Relaxed structures from a DFT study of one Ir atom on free-standing pristine graphene

They can include metastable forms and reference structures, such as a clean host or a free molecule. Learned potentials proposed many of the starting structures, and made any amorphous part.

A slab (C72Ir, net moment 3 μB), relaxed in r2SCAN+rVV10:
73
Lattice="14.7285 0 0 -7.3642 12.7552 0 0 0 14" pbc="T T F"
C 3.683 0.699 5.932
C 6.133 0.701 5.893
C 8.583 0.701 5.909
C 4.907 1.411 5.909
C 7.357 1.411 5.893
C 9.808 1.412 5.933
C 4.905 2.826 5.911
C 7.357 2.828 5.888
C 9.811 2.829 5.911
C 3.674 3.535 5.932
C 6.131 3.536 5.89
C 8.584 3.538 5.885
C 11.038 3.538 5.915
C -1.232 4.957 5.915
C 1.223 4.959 5.933
C 3.676 4.954 5.911
C 6.131 4.953 5.883
C 8.585 4.953 5.87
C 11.039 4.955 5.881
C -2.461 5.665 5.881
C -0.005 5.665 5.911
C 2.451 5.665 5.909
C 4.903 5.661 5.891
C 7.357 5.661 5.87
C 9.813 5.662 5.864
C -2.46 7.079 5.864
C -0.005 7.082 5.886
C 2.45 7.08 5.894
C 4.904 7.077 5.888
C 7.358 7.078 5.87
C 9.814 7.079 5.856
C -3.688 7.788 5.856
C -1.231 7.789 5.87
C 1.223 7.79 5.889
C 3.676 7.787 5.894
C 6.131 7.785 5.886
C 8.586 7.788 5.864
C -3.687 9.205 5.864
C -1.231 9.206 5.87
C 1.223 9.206 5.891
C 3.675 9.202 5.91
C 6.131 9.202 5.911
C 8.587 9.202 5.881
C -4.913 9.912 5.88
C -2.459 9.914 5.87
C -0.005 9.914 5.883
C 2.45 9.913 5.912
C 4.903 9.908 5.933
C 7.359 9.91 5.914
C -4.911 11.329 5.913
C -2.457 11.329 5.885
C -0.004 11.332 5.891
C 2.452 11.332 5.933
C -3.685 12.038 5.91
C -1.231 12.039 5.888
C 1.221 12.041 5.911
C 11.032 0.704 5.992
C 2.459 1.407 5.991
C 2.453 2.829 5.981
C 12.262 2.828 5.978
C -1.23 3.543 5.979
C 1.224 3.545 5.992
C 4.902 11.321 5.991
C 7.357 11.324 5.977
C -6.135 12.038 5.977
C 3.673 12.038 5.981
C 1.246 0.689 6.059
C 12.244 1.422 6.06
C -0.003 2.855 6.06
C 6.13 12.012 6.059
C 13.481 0.692 6.213
C 0.01 1.419 6.213
Ir 14.113 1.05 8.144

A slab (C72Ir, net moment 3 μB), relaxed in r2SCAN+rVV10:
73
Lattice="14.7285 0 0 -7.3642 12.7552 0 0 0 14" pbc="T T F"
C 3.68 3.543 5.847
C 1.225 4.961 5.849
C 3.68 4.961 5.839
C 2.453 5.669 5.84
C 3.683 0.711 5.905
C 6.137 0.71 5.876
C 8.589 0.708 5.906
C 2.456 1.419 5.911
C 4.91 1.419 5.873
C 7.363 1.417 5.88
C 9.819 1.416 5.933
C -0.002 2.838 5.913
C 2.455 2.837 5.87
C 4.909 2.834 5.853
C 7.363 2.835 5.871
C 9.818 2.836 5.908
C 12.271 2.841 5.934
C -1.229 3.547 5.908
C 1.226 3.546 5.871
C 6.137 3.543 5.854
C 8.591 3.543 5.882
C 11.042 3.546 5.907
C -1.229 4.964 5.876
C 6.136 4.96 5.857
C 8.59 4.959 5.881
C 11.044 4.962 5.888
C -2.457 5.671 5.88
C -0.003 5.67 5.856
C 4.908 5.67 5.85
C 7.362 5.667 5.878
C 9.818 5.668 5.889
C -2.458 7.087 5.883
C -0.004 7.088 5.856
C 2.453 7.087 5.851
C 4.907 7.085 5.875
C 7.363 7.084 5.911
C 9.819 7.084 5.908
C -3.685 7.794 5.909
C -1.23 7.796 5.872
C 1.224 7.796 5.857
C 3.678 7.794 5.875
C 6.135 7.792 5.918
C 8.591 7.79 5.938
C -3.687 9.214 5.934
C -1.23 9.213 5.882
C 1.223 9.211 5.877
C 3.677 9.211 5.917
C -2.456 9.923 5.907
C -0.004 9.921 5.879
C 2.45 9.92 5.91
C -2.454 11.338 5.904
C -0.003 11.338 5.886
C 2.447 11.337 5.935
C -3.678 12.049 5.932
C -1.228 12.047 5.885
C 1.222 12.048 5.906
C 1.233 0.71 5.986
C 11.041 0.711 5.988
C -0.005 1.425 5.986
C 12.27 1.427 6
C 6.138 9.206 5.991
C 8.592 9.203 6.003
C -4.908 9.919 5.99
C 4.9 9.92 5.99
C -4.902 11.342 6
C 3.671 12.044 6.001
C 13.497 0.737 6.072
C 7.364 9.894 6.076
C 4.883 11.327 6.075
C -6.114 12.059 6.072
C 7.378 11.33 6.231
C 6.119 12.057 6.231
Ir 6.748 11.691 8.161

A slab (C72Ir, net moment 1 μB), relaxed in r2SCAN+rVV10:
73
Lattice="14.7285 0 0 -7.3642 12.7552 0 0 0 14" pbc="T T F"
C 1.237 0.715 6.073
C 3.686 0.711 6.08
C 6.138 0.708 6.082
C 8.588 0.708 6.076
C 11.041 0.711 6.067
C 13.49 0.715 6.067
C -0.001 1.429 6.069
C 2.468 1.426 6.077
C 4.911 1.419 6.082
C 7.363 1.417 6.08
C 9.815 1.419 6.07
C 12.258 1.426 6.066
C 2.458 2.837 6.078
C 4.91 2.835 6.082
C 7.363 2.835 6.079
C 9.817 2.835 6.069
C 12.268 2.837 6.066
C -0.001 2.851 6.07
C -1.229 3.549 6.068
C 1.226 3.549 6.076
C 3.683 3.545 6.081
C 6.137 3.544 6.082
C 8.589 3.544 6.074
C 11.043 3.545 6.066
C -1.229 4.963 6.07
C 1.227 4.963 6.078
C 3.682 4.962 6.082
C 6.137 4.96 6.081
C 8.59 4.96 6.073
C 11.044 4.962 6.067
C -2.457 5.671 6.069
C -0.001 5.67 6.076
C 2.455 5.671 6.082
C 4.908 5.669 6.082
C 7.363 5.668 6.076
C 9.818 5.669 6.069
C -2.456 7.086 6.073
C -0.001 7.088 6.08
C 2.454 7.086 6.083
C 4.907 7.085 6.079
C 7.363 7.085 6.073
C 9.819 7.085 6.069
C -3.683 7.793 6.071
C -1.228 7.796 6.078
C 1.225 7.795 6.082
C 3.68 7.793 6.08
C 6.135 7.792 6.074
C 8.591 7.792 6.069
C -3.681 9.211 6.074
C -1.227 9.211 6.081
C 1.225 9.211 6.082
C 3.679 9.21 6.075
C 6.136 9.207 6.07
C 8.59 9.207 6.069
C -4.906 9.918 6.072
C -2.455 9.92 6.079
C -0.001 9.92 6.082
C 2.452 9.92 6.077
C 4.904 9.918 6.07
C 7.363 9.904 6.067
C -4.896 11.33 6.074
C -2.453 11.337 6.081
C -0.001 11.338 6.082
C 2.451 11.337 6.074
C 4.894 11.33 6.067
C 7.363 11.326 6.067
C -6.128 12.041 6.072
C -3.679 12.044 6.079
C -1.227 12.047 6.083
C 1.224 12.047 6.077
C 3.676 12.044 6.068
C 6.125 12.041 6.066
Ir 14.725 0 7.934

A slab (C72Ir, net moment 1 μB), relaxed in r2SCAN+rVV10:
73
Lattice="14.7285 0 0 -7.3642 12.7552 0 0 0 14" pbc="T T F"
C 6.13 0.713 5.913
C 8.58 0.713 5.896
C 11.031 0.711 5.932
C 4.905 1.424 5.935
C 7.356 1.422 5.897
C 9.806 1.422 5.91
C 4.903 2.841 5.912
C 7.356 2.84 5.89
C 9.809 2.838 5.911
C 3.676 3.55 5.914
C 6.13 3.55 5.888
C 8.583 3.547 5.892
C 11.039 3.546 5.931
C -1.238 4.971 5.931
C 1.218 4.969 5.912
C 3.674 4.967 5.881
C 6.129 4.965 5.872
C 8.582 4.965 5.885
C 11.038 4.966 5.911
C -2.466 5.676 5.909
C -0.01 5.677 5.91
C 2.446 5.676 5.881
C 4.9 5.674 5.866
C 7.356 5.673 5.872
C 9.81 5.673 5.892
C -2.465 7.093 5.895
C -0.01 7.094 5.887
C 2.445 7.091 5.865
C 4.899 7.091 5.859
C 7.356 7.09 5.873
C 9.81 7.089 5.891
C -3.691 7.798 5.897
C -1.238 7.801 5.891
C 1.216 7.801 5.873
C 3.673 7.799 5.859
C 6.127 7.8 5.867
C 8.582 7.797 5.889
C -3.69 9.214 5.913
C -1.238 9.217 5.895
C 1.216 9.218 5.874
C 3.672 9.217 5.867
C 6.127 9.214 5.883
C 8.582 9.214 5.914
C -4.918 9.92 5.936
C -2.465 9.924 5.916
C -0.01 9.926 5.888
C 2.444 9.926 5.874
C 4.898 9.924 5.883
C 7.355 9.922 5.917
C -2.467 11.344 5.937
C -0.011 11.343 5.896
C 2.443 11.341 5.889
C 4.897 11.341 5.916
C -1.236 12.053 5.916
C 1.216 12.051 5.892
C 3.67 12.05 5.912
C 3.682 0.716 5.993
C 12.255 1.419 5.989
C 2.452 2.841 5.976
C 12.261 2.841 5.978
C -1.239 3.557 5.988
C 1.215 3.555 5.975
C -4.917 11.333 5.994
C 7.357 11.336 5.979
C -3.688 12.049 5.984
C 6.12 12.05 5.978
C 13.467 0.702 6.057
C 2.469 1.434 6.059
C -0.011 2.866 6.055
C -6.145 12.024 6.06
C 1.233 0.705 6.211
C -0.025 1.431 6.209
Ir 0.607 1.078 8.141

A slab (C72Ir, net moment 3 μB), relaxed in r2SCAN+rVV10:
73
Lattice="14.7285 0 0 -7.3642 12.7552 0 0 0 14" pbc="T T F"
C 13.077 0.644 5.938
C 5.724 12.12 5.972
C 12.2 1.46 6.766
C 4.832 11.293 6.763
C 10.98 0.719 7.03
C 3.613 12.035 7.024
C 12.279 2.838 7.174
C 4.914 9.916 7.174
C 9.799 1.428 7.327
C 11.052 3.545 7.33
C 3.687 9.209 7.331
C 2.433 11.327 7.322
C 9.816 2.846 7.365
C -1.215 3.492 7.445
C 6.149 9.263 7.446
C 2.451 9.908 7.363
C 8.592 0.71 7.497
C 8.6 3.558 7.505
C -1.214 4.919 7.513
C 8.601 4.979 7.545
C 11.055 4.959 7.473
C -2.439 5.65 7.505
C 9.829 5.68 7.542
C 2.465 7.075 7.542
C 4.925 7.105 7.506
C 1.236 7.776 7.544
C 3.691 7.795 7.475
C 6.149 7.836 7.514
C 1.236 9.196 7.502
C 1.227 12.045 7.496
C 7.379 1.425 7.615
C 7.379 2.845 7.596
C 1.237 4.928 7.622
C 3.701 4.965 7.642
C 6.153 4.978 7.609
C 0.011 5.637 7.584
C 2.464 5.654 7.607
C 4.926 5.685 7.589
C 7.376 5.695 7.584
C -2.438 7.07 7.587
C 0.012 7.06 7.582
C 7.375 7.118 7.585
C 9.829 7.101 7.607
C -3.663 7.79 7.641
C -1.212 7.777 7.607
C 8.601 7.828 7.622
C 0.014 9.909 7.593
C 0.015 11.33 7.614
C 6.164 0.71 7.718
C 0 2.757 7.694
C 4.934 2.844 7.737
C 1.233 3.504 7.711
C 3.704 3.55 7.738
C 6.155 3.558 7.655
C -3.66 9.204 7.736
C -1.209 9.197 7.652
C 8.598 9.252 7.712
C -2.43 9.911 7.735
C 7.364 9.999 7.696
C -1.201 12.045 7.718
C 4.946 1.424 7.786
C 2.481 2.834 7.806
C -4.883 9.921 7.805
C -2.418 11.331 7.785
C 3.733 0.71 7.876
C 2.511 1.422 7.915
C -4.852 11.332 7.914
C -3.632 12.045 7.875
C 1.308 0.712 8.032
C 0.046 1.354 8.011
C 7.412 11.402 8.01
C -6.056 12.043 8.031
Ir 13.323 0.003 8.062

A slab (C72Ir, net moment 3 μB), relaxed in r2SCAN+rVV10:
73
Lattice="14.7285 0 0 -7.3642 12.7552 0 0 0 14" pbc="T T F"
Ir 14.561 -0.001 5.833
C 5.395 12.067 5.85
C 12.759 0.687 5.851
C 12.023 1.462 6.732
C 4.657 11.292 6.731
C 0.27 1.425 7.084
C 12.231 2.834 7.132
C 4.866 9.921 7.132
C 7.635 11.331 7.083
C 10.898 0.718 7.194
C -1.221 3.498 7.244
C 6.143 9.257 7.245
C 3.533 12.037 7.193
C 0.054 2.802 7.302
C 7.418 9.953 7.302
C 1.399 0.73 7.533
C 11.043 3.539 7.476
C -1.213 4.91 7.506
C 6.151 7.846 7.506
C 3.679 9.216 7.476
C -5.965 12.026 7.534
C 9.769 1.425 7.64
C 9.807 2.843 7.648
C 1.257 3.522 7.634
C 11.059 4.953 7.623
C -2.435 5.64 7.618
C 0.013 5.633 7.647
C 4.93 7.115 7.619
C 7.378 7.123 7.647
C 3.694 7.802 7.624
C 8.621 9.234 7.634
C 2.442 9.912 7.648
C 2.405 11.33 7.639
C 1.249 4.941 7.689
C 9.835 5.674 7.731
C 2.471 7.081 7.731
C 8.612 7.814 7.688
C 2.503 2.846 7.82
C 8.602 3.561 7.829
C 3.713 4.98 7.828
C 6.158 4.988 7.846
C 8.602 4.983 7.783
C 2.474 5.665 7.76
C 4.935 5.698 7.779
C 7.38 5.703 7.772
C -2.43 7.057 7.779
C 0.015 7.052 7.772
C 9.838 7.091 7.76
C -3.651 7.776 7.828
C -1.207 7.768 7.846
C 1.237 7.772 7.783
C 1.237 9.194 7.829
C -4.862 9.91 7.82
C 8.586 0.713 7.92
C 2.563 1.436 7.852
C 3.719 3.566 7.926
C -3.645 9.19 7.926
C -4.801 11.32 7.852
C 1.221 12.043 7.92
C 4.942 2.857 8.041
C 7.385 2.854 7.984
C 6.162 3.573 7.986
C -1.202 9.183 7.986
C -2.422 9.898 8.041
C 0.02 9.901 7.984
C 3.756 0.714 8.057
C 4.959 1.433 8.133
C 7.384 1.432 8.067
C -2.405 11.323 8.134
C 0.02 11.323 8.066
C -3.608 12.042 8.057
C 6.173 0.713 8.167
C -1.191 12.043 8.167

A slab (C72Ir, net moment 3 μB), relaxed in r2SCAN+rVV10:
73
Lattice="14.7285 0 0 -7.3642 12.7552 0 0 0 14" pbc="T T F"
Ir -6.147 12.745 5.857
C 1.226 0.717 7.788
C -6.138 12.019 7.788
C -0.024 1.422 7.941
C 2.476 1.423 7.94
C -4.888 11.313 7.942
C 7.34 11.313 7.941
C 3.686 0.705 8.021
C 13.495 0.705 8.024
C -0.008 2.832 8.008
C 2.461 2.831 8.008
C 1.226 3.538 8.018
C 8.591 9.199 8.021
C -4.904 9.905 8.01
C 7.356 9.905 8.01
C -3.679 12.032 8.022
C 6.13 12.031 8.023
C 6.138 0.7 8.118
C 8.591 0.699 8.143
C 11.043 0.7 8.12
C 4.911 1.41 8.084
C 7.363 1.408 8.136
C 9.818 1.408 8.136
C 12.269 1.41 8.087
C 4.911 2.827 8.088
C 7.364 2.827 8.129
C 9.818 2.827 8.13
C 12.27 2.827 8.089
C -1.233 3.538 8.067
C 3.685 3.538 8.066
C 6.138 3.535 8.113
C 8.59 3.536 8.13
C 11.042 3.535 8.115
C 1.226 4.948 8.065
C -1.23 4.954 8.089
C 3.682 4.954 8.089
C 6.137 4.953 8.111
C 8.591 4.952 8.117
C 11.044 4.952 8.112
C -2.457 5.661 8.106
C -0.003 5.66 8.086
C 2.455 5.66 8.086
C 4.909 5.661 8.105
C 7.363 5.661 8.109
C 9.818 5.661 8.11
C -2.455 7.076 8.106
C -0.001 7.076 8.107
C 2.454 7.076 8.106
C 4.907 7.076 8.105
C 7.362 7.077 8.089
C 9.82 7.077 8.09
C -3.682 7.783 8.092
C -1.228 7.784 8.111
C 1.226 7.785 8.114
C 3.68 7.784 8.11
C 6.134 7.783 8.091
C 8.59 7.788 8.069
C -3.679 9.199 8.069
C -1.226 9.202 8.114
C 1.226 9.201 8.128
C 3.678 9.201 8.113
C 6.131 9.199 8.068
C -2.454 9.91 8.09
C -0.001 9.91 8.129
C 2.453 9.91 8.128
C 4.906 9.91 8.089
C -2.453 11.327 8.086
C -0.001 11.329 8.135
C 2.454 11.328 8.135
C 4.905 11.327 8.086
C -1.226 12.037 8.119
C 1.226 12.038 8.143
C 3.678 12.037 8.119
